Relaxed structures: Fm-3m ScAs(100) on Fm-3m ScSe(100)

1 cell of ScAs(100) on 1 of ScSe(100), with [01-1] along [011]; the film is strained by −0.3% and −0.3% in the plane and +0.3% along its normal. The learned potential PET-MAD placed the film on the substrate, for up to three pairs of terminations. DFT then relaxed up to 6 Å on each side of the interface, with the rest of the substrate held and the rest of the film rigid, and the same atoms of each slab alone.

The interface (5 As, 10 Sc and 5 Se atoms), relaxed in r2SCAN+rVV10:
20
Lattice="3.8564 0 0 0 3.8564 0 0 0 38.4" pbc="T T F"
Se 1.926 1.918 6.843
Sc 3.855 3.846 7.199
Sc 1.927 1.918 9.625
Se 3.854 3.847 9.766
Sc 0 0 12.415
Se 1.928 1.928 12.415
Se 0.001 0.002 15.136
Sc 1.929 1.93 15.097
Se 1.929 1.932 17.828
Sc 0.001 0.004 17.868
As 0.002 0.006 20.546
Sc 1.93 1.935 20.621
Sc 0.002 0.006 23.321
As 1.93 1.935 23.296
As 0.003 0.006 26.036
Sc 1.931 1.934 26.036
Sc 0.003 0.008 28.778
As 1.93 1.935 28.756
Sc 1.929 1.939 31.398
As 0.004 0.008 31.58

The strained slab of Fm-3m ScAs(100) alone (5 As and 5 Sc atoms), relaxed in r2SCAN+rVV10:
10
Lattice="3.8564 0 0 0 3.8564 0 0 0 25.6" pbc="T T F"
As 0.002 0.008 7.241
Sc 1.931 1.936 7.43
Sc 0.003 0.007 10.039
As 1.932 1.935 10.084
As 0.005 0.006 12.799
Sc 1.933 1.934 12.799
Sc 0.005 0.008 15.541
As 1.932 1.935 15.52
Sc 1.931 1.939 18.162
As 0.006 0.008 18.344
